Relaxed structures: Fd-3m Si(110) on Pbcn CaNb2O6(010)

4 cells of Si(110) on 1 of CaNb2O6(010), with [001] along [001]; the film is strained by −2.5% and −4.1% in the plane and +2.4% along its normal. The learned potential PET-MAD placed the film on the substrate, for up to three pairs of terminations. DFT then relaxed up to 6 Å on each side of the interface, with the rest of the substrate held and the rest of the film rigid, and the same atoms of each slab alone.

The interface (Ca14H8Nb28O84Si96), relaxed in r2SCAN+rVV10:
230
Lattice="5.2063 0 0 0 14.9812 0 0 0 57.6" pbc="T T F"
O 0.32 1.59 6.913
O 2.274 13.392 6.915
O 4.796 6.008 7.158
O 3.007 8.973 7.155
O 2.954 3.638 7.352
O 4.852 11.348 7.351
Nb 1.454 2.492 7.937
Ca 1.3 7.485 7.923
Nb 1.143 12.488 7.943
Ca 3.902 14.978 8.116
Nb 4.035 4.93 8.34
Nb 3.771 10.048 8.336
O 0.427 3.802 8.857
O 2.174 11.177 8.857
O 2.224 1.213 8.95
O 2.556 5.975 9.005
O 0.049 9.008 8.999
O 0.377 13.768 8.956
O 5.184 6.03 9.849
O 2.627 8.95 9.847
O 4.765 1.37 9.978
O 3.041 13.609 9.975
O 3.139 3.835 10.25
O 4.67 11.148 10.249
Nb 1.456 5.067 10.558
Nb 1.146 9.915 10.554
Ca 1.302 -0.001 10.76
Ca 3.904 7.488 11.075
Nb 4.148 2.488 11.232
Nb 3.663 12.495 11.231
O 0.608 3.67 11.589
O 1.998 11.311 11.586
O 2.091 6.205 11.774
O 0.514 8.775 11.771
O 2.679 1.481 11.94
O 5.131 13.501 11.941
O 0.059 1.481 12.717
O 2.544 13.5 12.717
O 4.716 6.162 12.869
O 3.093 8.819 12.869
O 3.25 3.636 13.118
O 4.56 11.345 13.118
Nb 1.562 2.472 13.402
Nb 1.041 12.509 13.402
Ca 1.302 7.491 13.615
Ca 3.905 0 13.908
Nb 4.165 5.018 14.121
Nb 3.644 9.963 14.121
O 0.647 3.854 14.405
O 1.956 11.127 14.405
O 2.113 1.329 14.654
O 0.49 13.652 14.654
O 2.663 6.01 14.806
O 5.147 8.972 14.806
O 0.059 6.01 15.585
O 2.544 8.972 15.585
O 4.716 1.329 15.737
O 3.093 13.652 15.737
O 3.25 3.854 15.987
O 4.56 11.127 15.987
Nb 1.562 5.018 16.27
Nb 1.041 9.963 16.27
Ca 1.302 0 16.483
Ca 3.905 7.491 16.777
Nb 4.165 2.472 16.99
Nb 3.644 12.509 16.99
O 0.647 3.636 17.273
O 1.956 11.345 17.273
O 2.113 6.162 17.522
O 0.49 8.819 17.522
O 2.663 1.481 17.674
O 5.147 13.5 17.674
O 0.059 1.481 18.453
O 2.544 13.5 18.453
O 4.716 6.162 18.605
O 3.093 8.819 18.605
O 3.25 3.636 18.855
O 4.56 11.345 18.855
Nb 1.562 2.472 19.138
Nb 1.041 12.509 19.138
Ca 1.302 7.491 19.351
Ca 3.905 0 19.645
Nb 4.165 5.018 19.858
Nb 3.644 9.963 19.858
O 0.647 3.854 20.141
O 1.956 11.127 20.141
O 2.113 1.329 20.391
O 0.49 13.652 20.391
O 2.663 6.01 20.543
O 5.147 8.972 20.543
O 2.542 8.973 21.336
O 0.034 6.007 21.358
O 3.171 13.641 21.425
O 4.702 1.249 21.513
O 3.247 3.821 21.681
O 4.562 11.131 21.728
Nb 1.567 5.027 21.962
Nb 1.036 9.989 22.016
Ca 1.312 14.877 22.234
Ca 3.893 7.544 22.607
Nb 4.117 2.427 22.705
Nb 3.668 12.55 22.744
O 0.649 3.562 22.866
O 1.962 11.382 22.944
O 2.092 6.122 23.282
O 0.498 8.831 23.282
O 2.596 1.464 23.456
O 5.072 13.572 23.613
O 2.449 13.583 23.972
O 5.155 1.544 24.276
O 3.197 3.712 24.461
O 3.095 8.797 24.501
O 4.627 6.372 24.611
O 4.742 11.275 24.601
Nb 1.433 2.677 24.714
Ca 1.318 7.519 25.046
Nb 1.116 12.488 24.957
Ca 3.503 0.11 25.319
O 0.54 4.09 25.436
O 2.231 11.184 25.534
Nb 3.961 5.034 25.598
Nb 3.775 9.968 25.698
O 1.8 13.784 26.322
O 2.067 1.964 26.369
O 2.512 5.919 26.542
O 4.834 8.524 26.537
Si 0.197 11.501 27.789
Si 5.005 0.397 27.888
Si 1.264 2.184 27.902
Si 0.023 4.224 27.867
Si 1.502 6.028 27.918
Si 1.959 9.901 27.9
Si 1.243 13.579 27.919
Si 0.452 8.145 27.965
Si 2.673 2.335 29.819
Si 4.22 11.725 29.83
Si 2.748 13.536 29.77
Si 4.018 0.47 29.942
Si 4.072 4.188 29.887
Si 2.814 6.124 29.866
Si 4.238 7.964 29.861
Si 2.915 9.848 29.974
Si 0.169 0.446 31.837
Si 1.49 2.336 31.833
Si 0.167 4.213 31.832
Si 1.542 6.075 31.832
Si 1.538 9.838 31.849
Si 0.202 11.724 31.835
Si 1.556 13.567 31.805
Si 0.224 7.948 31.856
Si 4.133 0.467 33.799
Si 2.793 2.339 33.799
Si 4.133 4.212 33.799
Si 2.793 6.084 33.799
Si 4.133 7.957 33.799
Si 2.793 9.83 33.799
Si 4.133 11.703 33.799
Si 2.793 13.575 33.799
Si 0.19 0.466 35.765
Si 1.529 2.339 35.764
Si 0.19 4.212 35.765
Si 1.529 6.085 35.764
Si 0.19 7.957 35.765
Si 1.529 9.83 35.764
Si 0.19 11.702 35.765
Si 1.529 13.575 35.764
Si 4.133 0.467 37.73
Si 2.793 2.339 37.73
Si 4.133 4.212 37.73
Si 2.793 6.084 37.73
Si 4.133 7.957 37.73
Si 2.793 9.83 37.73
Si 4.133 11.703 37.73
Si 2.793 13.575 37.73
Si 0.19 0.466 39.696
Si 1.529 2.339 39.696
Si 0.19 4.212 39.696
Si 1.529 6.085 39.696
Si 0.19 7.957 39.696
Si 1.529 9.83 39.696
Si 0.19 11.702 39.696
Si 1.529 13.575 39.696
Si 4.133 0.467 41.662
Si 2.793 2.339 41.662
Si 4.133 4.212 41.662
Si 2.793 6.084 41.662
Si 4.133 7.957 41.662
Si 2.793 9.83 41.662
Si 4.133 11.703 41.662
Si 2.793 13.575 41.662
Si 0.19 0.466 43.627
Si 1.529 2.339 43.627
Si 0.19 4.212 43.627
Si 1.529 6.085 43.627
Si 0.19 7.957 43.627
Si 1.529 9.83 43.627
Si 0.19 11.702 43.627
Si 1.529 13.575 43.627
Si 4.131 0.471 45.585
Si 2.794 2.343 45.584
Si 4.131 4.216 45.585
Si 2.794 6.088 45.584
Si 4.131 7.961 45.585
Si 2.794 9.834 45.584
Si 4.131 11.707 45.585
Si 2.794 13.579 45.584
Si 0.184 0.472 47.544
Si 1.533 2.345 47.543
Si 0.184 4.217 47.544
Si 1.533 6.09 47.543
Si 0.184 7.962 47.544
Si 1.533 9.836 47.543
Si 0.184 11.708 47.544
Si 1.533 13.581 47.543
Si 4.132 0.476 49.508
Si 2.79 2.348 49.508
Si 4.132 4.222 49.508
Si 2.79 6.094 49.508
Si 4.132 7.967 49.508
Si 2.79 9.839 49.508
Si 4.132 11.712 49.508
Si 2.79 13.584 49.508
H 5.067 0.479 50.672
H 1.853 2.348 50.671
H 5.067 4.224 50.672
H 1.853 6.094 50.671
H 5.067 7.969 50.672
H 1.853 9.839 50.671
H 5.067 11.715 50.672
H 1.853 13.584 50.671

The strained slab of Fd-3m Si(110) alone (H8Si96), relaxed in r2SCAN+rVV10:
104
Lattice="5.2063 0 0 0 14.9812 0 0 0 38.4" pbc="T T F"
Si 5.139 0.446 7.65
Si 5.139 4.191 7.65
Si 5.139 7.937 7.65
Si 5.139 11.682 7.65
Si 1.057 2.319 8.431
Si 1.057 6.064 8.431
Si 1.057 9.81 8.431
Si 1.057 13.555 8.431
Si 4.169 0.44 9.839
Si 4.169 4.185 9.839
Si 4.169 7.93 9.839
Si 4.169 11.676 9.839
Si 2.796 2.313 9.957
Si 2.796 6.058 9.957
Si 2.796 9.803 9.957
Si 2.796 13.549 9.957
Si 0.169 0.439 11.87
Si 1.526 2.312 11.92
Si 0.169 4.185 11.87
Si 1.526 6.057 11.92
Si 0.169 7.93 11.87
Si 1.526 9.803 11.92
Si 0.169 11.675 11.87
Si 1.526 13.548 11.92
Si 4.141 0.437 13.867
Si 2.801 2.309 13.867
Si 4.141 4.182 13.867
Si 2.801 6.054 13.867
Si 4.141 7.927 13.867
Si 2.801 9.8 13.867
Si 4.141 11.673 13.867
Si 2.801 13.545 13.867
Si 0.198 0.436 15.833
Si 1.537 2.309 15.833
Si 0.198 4.182 15.833
Si 1.537 6.055 15.833
Si 0.198 7.927 15.833
Si 1.537 9.8 15.833
Si 0.198 11.672 15.833
Si 1.537 13.545 15.833
Si 4.141 0.437 17.799
Si 2.801 2.309 17.799
Si 4.141 4.182 17.799
Si 2.801 6.054 17.799
Si 4.141 7.927 17.799
Si 2.801 9.8 17.799
Si 4.141 11.673 17.799
Si 2.801 13.545 17.799
Si 0.198 0.436 19.765
Si 1.537 2.309 19.765
Si 0.198 4.182 19.765
Si 1.537 6.055 19.765
Si 0.198 7.927 19.765
Si 1.537 9.8 19.765
Si 0.198 11.672 19.765
Si 1.537 13.545 19.765
Si 4.141 0.437 21.73
Si 2.801 2.309 21.73
Si 4.141 4.182 21.73
Si 2.801 6.054 21.73
Si 4.141 7.927 21.73
Si 2.801 9.8 21.73
Si 4.141 11.673 21.73
Si 2.801 13.545 21.73
Si 0.198 0.436 23.696
Si 1.537 2.309 23.696
Si 0.198 4.182 23.696
Si 1.537 6.055 23.696
Si 0.198 7.927 23.696
Si 1.537 9.8 23.696
Si 0.198 11.672 23.696
Si 1.537 13.545 23.696
Si 4.139 0.441 25.653
Si 2.802 2.313 25.653
Si 4.139 4.186 25.653
Si 2.802 6.058 25.653
Si 4.139 7.931 25.653
Si 2.802 9.804 25.653
Si 4.139 11.677 25.653
Si 2.802 13.549 25.653
Si 0.192 0.442 27.613
Si 1.541 2.315 27.612
Si 0.192 4.187 27.613
Si 1.541 6.06 27.612
Si 0.192 7.933 27.613
Si 1.541 9.806 27.612
Si 0.192 11.678 27.613
Si 1.541 13.551 27.612
Si 4.14 0.446 29.577
Si 2.798 2.318 29.576
Si 4.14 4.192 29.577
Si 2.798 6.064 29.576
Si 4.14 7.937 29.577
Si 2.798 9.809 29.576
Si 4.14 11.682 29.577
Si 2.798 13.554 29.576
H 5.075 0.449 30.74
H 1.861 2.318 30.74
H 5.075 4.194 30.74
H 1.861 6.064 30.74
H 5.075 7.939 30.74
H 1.861 9.809 30.74
H 5.075 11.685 30.74
H 1.861 13.554 30.74
